Relaxed crystal structures

CoIrB4 (Pmm2), relaxed in r2SCAN:
{"group": "Pmm2", "cell": {"a": 2.872, "b": 4.584, "c": 3.914}, "sites": [["Ir", "1a", 0, 0, 0.16], ["Co", "1d", 0.5, 0.5, 0.8446], ["B", "2g", 0, 0.2092, 0.6614], ["B", "2h", 0.5, 0.316, 0.3744]]}

IrB2 (C2/m), relaxed in r2SCAN:
{"group": "C2/m", "cell": {"a": 7.405, "b": 2.98, "c": 5.949, "beta": 120.45}, "sites": [["Ir", "4i", 0.2001, 0, 0.2523], ["B", "4i", 0.8724, 0, 0.1524], ["B", "4i", 0.5191, 0, 0.3498]]}

V3Rh2B4 (Immm), relaxed in r2SCAN:
{"group": "Immm", "cell": {"a": 3.02, "b": 19.747, "c": 2.942}, "sites": [["V", "2c", 0.5, 0.5, 0], ["V", "4g", 0, 0.1255, 0], ["Rh", "4g", 0, 0.2976, 0], ["B", "4g", 0, 0.4099, 0], ["B", "4h", 0, 0.456, 0.5]]}

V3Co2B4 (Immm), relaxed in r2SCAN:
{"group": "Immm", "cell": {"a": 3.032, "b": 17.921, "c": 2.965}, "sites": [["V", "2c", 0.5, 0.5, 0], ["V", "4g", 0, 0.138, 0], ["Co", "4g", 0, 0.2815, 0], ["B", "4g", 0, 0.4007, 0], ["B", "4h", 0, 0.4516, 0.5]]}

Nb3Rh2B4 (Immm), relaxed in r2SCAN:
{"group": "Immm", "cell": {"a": 3.379, "b": 19.268, "c": 3.105}, "sites": [["Nb", "2c", 0.5, 0.5, 0], ["Nb", "4g", 0, 0.1375, 0], ["Rh", "4g", 0, 0.2892, 0], ["B", "4g", 0, 0.4061, 0], ["B", "4h", 0, 0.453, 0.5]]}

Hf2NbRh2B3 (Cmcm), relaxed in PBEsol:
{"group": "Cmcm", "cell": {"a": 3.415, "b": 37.464, "c": 3.105}, "sites": [["Hf", "4c", 0, 0.0365, 0.25], ["Hf", "4c", 0, 0.8071, 0.25], ["Nb", "4c", 0, 0.8939, 0.25], ["Rh", "4c", 0, 0.6483, 0.25], ["Rh", "4c", 0, 0.7267, 0.25], ["B", "4c", 0, 0.488, 0.25], ["B", "4c", 0, 0.4392, 0.25], ["B", "4c", 0, 0.5854, 0.25]]}

Nb3Ir2B4 (Immm), relaxed in r2SCAN:
{"group": "Immm", "cell": {"a": 3.497, "b": 19.153, "c": 3.056}, "sites": [["Nb", "2c", 0.5, 0.5, 0], ["Nb", "4g", 0, 0.1364, 0], ["Ir", "4g", 0, 0.2889, 0], ["B", "4g", 0, 0.4057, 0], ["B", "4h", 0, 0.4533, 0.5]]}

Nb3RuPtB4 (Pmmn), relaxed in PBEsol:
{"group": "Pmmn", "origin": 2, "cell": {"a": 3.392, "b": 3.093, "c": 19.213}, "sites": [["Nb", "2b", 0.25, 0.75, 0.2505], ["Nb", "2a", 0.25, 0.25, 0.1165], ["Nb", "2a", 0.25, 0.25, 0.3867], ["Pt", "2a", 0.25, 0.25, 0.9608], ["Ru", "2a", 0.25, 0.25, 0.5353], ["B", "2a", 0.25, 0.25, 0.842], ["B", "2a", 0.25, 0.25, 0.6531], ["B", "2b", 0.25, 0.75, 0.7956], ["B", "2b", 0.25, 0.75, 0.7019]]}
